Relaxed surfaces of ScLuSb2 (R-3m)

Miller indices refer to the conventional cell with roughly a = 4.2 Å, c = 20.6 Å. A slab's termination, or an adsorbate's site, needn't be the most stable one. Unless it was free, the lattice is the bulk crystal's, which may come from another functional.

A (10-14) slab (5 Lu, 10 Sb and 5 Sc atoms), relaxed in r2SCAN+rVV10:
20
Lattice="4.2098 0 0 0 8.4179 0 0 0 27.2147" pbc="T T F"
Sb 0 4.26 7.5
Sb 0 8.366 7.554
Lu 2.105 2.103 7.762
Sc 2.105 6.314 7.787
Sc 0 0 10.592
Lu 0 4.208 10.597
Sb 2.105 6.364 10.625
Sb 2.105 2.054 10.689
Sb 0 0.049 13.572
Sc 2.105 2.105 13.607
Sb 0 4.162 13.642
Lu 2.105 6.314 13.607
Sb 2.105 2.157 16.526
Lu 0 0.003 16.618
Sc 0 4.211 16.623
Sb 2.105 6.265 16.59
Sc 2.105 6.315 19.428
Lu 2.105 2.107 19.452
Sb 0 4.263 19.661
Sb 0 8.369 19.715
